Relaxed surfaces of Ta2NAu (P-3m1)

Miller indices refer to the conventional cell with roughly a = 3.0 Å, c = 14.3 Å. A slab's termination, or an adsorbate's site, needn't be the most stable one. Unless it was free, the lattice is the bulk crystal's, which may come from another functional.

A (0001) slab (2 Au, 2 N and 4 Ta atoms), relaxed in r2SCAN:
8
Lattice="3.1202 0 0 -1.5601 2.7022 0 0 0 26.4041" pbc="T T F"
Au 1.56 0.901 7.455
Ta 0 1.801 9.604
N 0 0 10.805
Ta 1.56 0.901 12.014
Ta 0 1.801 14.39
N 0 0 15.599
Ta 1.56 0.901 16.8
Au 0 1.801 18.949

A (0001) slab with H added as an adsorbate (8 Au, 1 H, 8 N and 16 Ta atoms), relaxed in r2SCAN with the first 16 atoms held:
33
Lattice="6.2404 0 0 -3.1202 5.4043 0 0 0 26.4041" pbc="T T F"
Au 1.56 0.901 6.205
Au 4.68 0.901 6.205
Au 0 3.603 6.205
Au 3.12 3.603 6.205
Ta 0 1.801 8.354
Ta 3.12 1.801 8.354
Ta -1.56 4.504 8.354
Ta 1.56 4.504 8.354
N 0 0 9.555
N 3.12 0 9.555
N -1.56 2.702 9.555
N 1.56 2.702 9.555
Ta 1.56 0.901 10.764
Ta 4.68 0.901 10.764
Ta 0 3.603 10.764
Ta 3.12 3.603 10.764
Ta 0 1.801 13.147
Ta 3.12 1.802 13.145
Ta -1.56 4.504 13.145
Ta 1.56 4.504 13.145
N 3.12 0 14.295
N 0 0.028 14.367
N -1.536 2.688 14.367
N 1.536 2.688 14.367
Ta 3.12 3.603 15.5
Ta 1.593 0.882 15.557
Ta 4.647 0.882 15.557
Ta 0 3.641 15.557
Au 0 1.801 17.738
Au 3.12 1.808 17.687
Au -1.566 4.5 17.687
Au 1.566 4.5 17.687
H 0 1.801 19.368

A (0001) slab with H added as an adsorbate (8 Au, 1 H, 8 N and 16 Ta atoms), relaxed in r2SCAN with the first 16 atoms held:
33
Lattice="6.2404 0 0 -3.1202 5.4043 0 0 0 26.4041" pbc="T T F"
Au 1.56 0.901 6.205
Au 4.68 0.901 6.205
Au 0 3.603 6.205
Au 3.12 3.603 6.205
Ta 0 1.801 8.354
Ta 3.12 1.801 8.354
Ta -1.56 4.504 8.354
Ta 1.56 4.504 8.354
N 0 0 9.555
N 3.12 0 9.555
N -1.56 2.702 9.555
N 1.56 2.702 9.555
Ta 1.56 0.901 10.764
Ta 4.68 0.901 10.764
Ta 0 3.603 10.764
Ta 3.12 3.603 10.764
Ta 3.129 1.806 13.133
Ta 1.554 4.5 13.147
Ta 0.003 1.807 13.154
Ta -1.554 4.503 13.154
N 0.003 0.002 14.343
N 1.56 2.707 14.344
N 0.004 5.402 14.344
N -1.559 2.703 14.367
Ta 1.575 0.91 15.507
Ta 4.682 0.887 15.528
Ta 3.11 3.611 15.528
Ta -0.014 3.595 15.613
Au 0.065 1.706 17.726
Au 3.228 1.864 17.662
Au 1.486 4.461 17.707
Au -1.611 4.608 17.726
H 0.662 0.382 18.882

A (0001) slab with H added as an adsorbate (8 Au, 1 H, 8 N and 16 Ta atoms), relaxed in r2SCAN with the first 16 atoms held:
33
Lattice="6.2404 0 0 -3.1202 5.4043 0 0 0 26.4041" pbc="T T F"
Au 1.56 0.901 6.205
Au 4.68 0.901 6.205
Au 0 3.603 6.205
Au 3.12 3.603 6.205
Ta 0 1.801 8.354
Ta 3.12 1.801 8.354
Ta -1.56 4.504 8.354
Ta 1.56 4.504 8.354
N 0 0 9.555
N 3.12 0 9.555
N -1.56 2.702 9.555
N 1.56 2.702 9.555
Ta 1.56 0.901 10.764
Ta 4.68 0.901 10.764
Ta 0 3.603 10.764
Ta 3.12 3.603 10.764
Ta -0.003 1.803 13.147
Ta 3.123 1.803 13.147
Ta -1.56 4.5 13.147
Ta 1.56 4.504 13.14
N 1.56 2.715 14.338
N 0.011 5.398 14.338
N 3.109 5.398 14.338
N -1.56 2.702 14.372
Ta 1.56 0.901 15.479
Ta 4.68 0.897 15.562
Ta 0.003 3.605 15.562
Ta 3.117 3.605 15.562
Au 0.058 1.768 17.7
Au 3.063 1.768 17.7
Au 1.56 4.504 17.714
Au -1.56 4.57 17.7
H 1.56 0.901 18.7
